Relaxed structures: Fm-3m Ag(100) on I4/mmm K2HgO2(001)

9 cells of Ag(100) on 5 of K2HgO2(001), with [01-1] along [2-10]; the film is strained by −0.4% and −0.4% in the plane and +0.6% along its normal. The learned potential PET-MAD placed the film on the substrate, for up to three pairs of terminations. DFT then relaxed up to 6 Å on each side of the interface, with the rest of the substrate held and the rest of the film rigid, and the same atoms of each slab alone.

The interface (Ag54Hg15K30O30), relaxed in r2SCAN+rVV10:
129
Lattice="3.856 7.7119 0 -7.7119 3.856 0 0 0 46.08" pbc="T T F"
K -1.921 1.931 7.018
K -5.777 5.787 7.018
K -1.921 5.787 7.018
K 1.935 5.787 7.018
K -1.921 9.643 7.018
O -7.704 3.859 7.439
O -3.848 3.859 7.439
O 0.008 3.859 7.439
O -3.848 7.715 7.439
O 0.008 7.715 7.439
Hg -7.708 3.859 9.414
Hg -3.852 3.859 9.414
Hg 0.004 3.859 9.414
Hg -3.852 7.715 9.414
Hg 0.004 7.715 9.414
O -3.861 3.855 11.384
O -0.005 3.855 11.384
O -3.861 7.711 11.384
O -0.005 7.711 11.384
O 3.851 7.711 11.384
K -1.928 1.928 11.77
K -5.784 5.784 11.77
K -1.928 5.784 11.77
K 1.928 5.784 11.77
K -1.928 9.64 11.77
K 0 0 14.009
K -3.856 3.856 14.009
K 0 3.856 14.009
K -3.856 7.712 14.009
K 0 7.712 14.009
O -1.928 1.928 14.4
O -5.784 5.784 14.4
O -1.928 5.784 14.4
O 1.928 5.784 14.4
O -1.928 9.64 14.4
Hg -1.928 1.928 16.387
Hg -5.784 5.784 16.387
Hg -1.928 5.784 16.387
Hg 1.928 5.784 16.387
Hg -1.928 9.64 16.387
O -1.928 1.928 18.373
O -5.784 5.784 18.373
O -1.928 5.784 18.373
O 1.928 5.784 18.373
O -1.928 9.64 18.373
K 0 0 18.764
K -3.856 3.856 18.764
K 0 3.856 18.764
K -3.856 7.712 18.764
K 0 7.712 18.764
K -1.928 1.928 21.003
K -5.784 5.784 21.003
K -1.928 5.784 21.003
K 1.928 5.784 21.003
K -1.928 9.64 21.003
O 0 0 21.403
O -3.856 3.856 21.403
O 0 3.856 21.401
O -3.856 7.712 21.4
O 0 7.712 21.452
Hg -0.003 0.003 23.374
Hg -3.865 3.851 23.374
Hg 0.005 3.854 23.372
Hg -3.856 7.701 23.371
Hg 0 7.707 23.425
O -3.865 3.846 25.345
O 0.002 3.85 25.343
O -3.857 7.698 25.342
O 3.851 7.71 25.345
O -0.002 7.703 25.403
K -1.917 1.92 25.708
K -5.785 5.777 25.73
K -1.944 5.777 25.709
K 1.923 5.762 25.709
K -1.932 9.645 25.708
Ag 0.057 7.669 28.682
Ag 0.054 1.231 28.778
Ag -2.52 2.538 28.846
Ag -5.073 3.81 28.776
Ag 1.335 3.814 28.784
Ag -1.218 5.082 28.835
Ag -3.797 6.391 28.783
Ag 2.642 6.389 28.839
Ag -2.525 8.943 28.842
Ag -0.574 3.159 30.812
Ag -3.164 4.464 30.812
Ag -5.726 5.738 30.785
Ag 0.7 5.753 30.794
Ag -1.856 7.023 30.794
Ag -4.45 8.301 30.813
Ag 1.973 8.308 30.795
Ag -0.585 9.582 30.795
Ag -3.145 10.89 30.811
Ag -2.514 2.525 32.849
Ag -1.225 5.097 32.849
Ag 2.628 6.383 32.849
Ag -2.511 8.95 32.849
Ag 0.058 1.239 32.85
Ag -5.082 3.811 32.85
Ag 1.343 3.811 32.85
Ag -3.798 6.382 32.85
Ag 0.058 7.667 32.852
Ag -0.584 3.168 34.919
Ag -3.155 4.453 34.919
Ag -5.725 5.739 34.919
Ag 0.701 5.739 34.919
Ag -1.87 7.024 34.919
Ag -4.44 8.309 34.919
Ag 1.986 8.309 34.919
Ag -0.584 9.595 34.919
Ag -3.155 10.88 34.919
Ag 0.056 1.239 36.978
Ag -2.515 2.524 36.978
Ag -5.085 3.81 36.978
Ag 1.341 3.81 36.978
Ag -1.229 5.095 36.978
Ag -3.8 6.38 36.978
Ag 2.627 6.38 36.978
Ag 0.056 7.666 36.978
Ag -2.515 8.951 36.978
Ag -0.587 3.169 38.999
Ag -3.158 4.454 38.999
Ag -5.728 5.739 38.999
Ag 0.698 5.739 38.999
Ag -1.872 7.025 38.999
Ag -4.443 8.31 38.999
Ag 1.984 8.31 38.999
Ag -0.587 9.595 38.999
Ag -3.158 10.881 38.999

The strained slab of Fm-3m Ag(100) alone (Ag54), relaxed in r2SCAN+rVV10:
54
Lattice="3.856 7.7119 0 -7.7119 3.856 0 0 0 24" pbc="T T F"
Ag 0.059 1.239 6.909
Ag -2.512 2.524 6.909
Ag -5.083 3.809 6.909
Ag 1.344 3.809 6.909
Ag -1.227 5.095 6.909
Ag -3.797 6.38 6.909
Ag 2.629 6.38 6.909
Ag 0.059 7.665 6.909
Ag -2.512 8.95 6.909
Ag -0.584 3.166 8.906
Ag -3.155 4.452 8.906
Ag -5.725 5.737 8.906
Ag 0.701 5.737 8.906
Ag -1.869 7.022 8.906
Ag -4.44 8.308 8.906
Ag 1.987 8.308 8.906
Ag -0.584 9.593 8.906
Ag -3.155 10.878 8.906
Ag 0.059 1.238 10.951
Ag -2.511 2.524 10.951
Ag -5.082 3.809 10.951
Ag 1.345 3.809 10.951
Ag -1.226 5.094 10.951
Ag -3.797 6.379 10.951
Ag 2.63 6.379 10.951
Ag 0.059 7.665 10.951
Ag -2.511 8.95 10.951
Ag -0.583 3.166 13.025
Ag -3.153 4.452 13.025
Ag -5.724 5.737 13.025
Ag 0.703 5.737 13.025
Ag -1.868 7.022 13.025
Ag -4.439 8.307 13.025
Ag 1.988 8.307 13.025
Ag -0.583 9.593 13.025
Ag -3.153 10.878 13.025
Ag 0.058 1.237 15.084
Ag -2.513 2.522 15.084
Ag -5.084 3.808 15.084
Ag 1.343 3.808 15.084
Ag -1.228 5.093 15.084
Ag -3.798 6.378 15.084
Ag 2.628 6.378 15.084
Ag 0.058 7.664 15.084
Ag -2.513 8.949 15.084
Ag -0.585 3.167 17.105
Ag -3.156 4.452 17.105
Ag -5.727 5.737 17.105
Ag 0.7 5.737 17.105
Ag -1.871 7.023 17.105
Ag -4.441 8.308 17.105
Ag 1.985 8.308 17.105
Ag -0.585 9.593 17.105
Ag -3.156 10.879 17.105
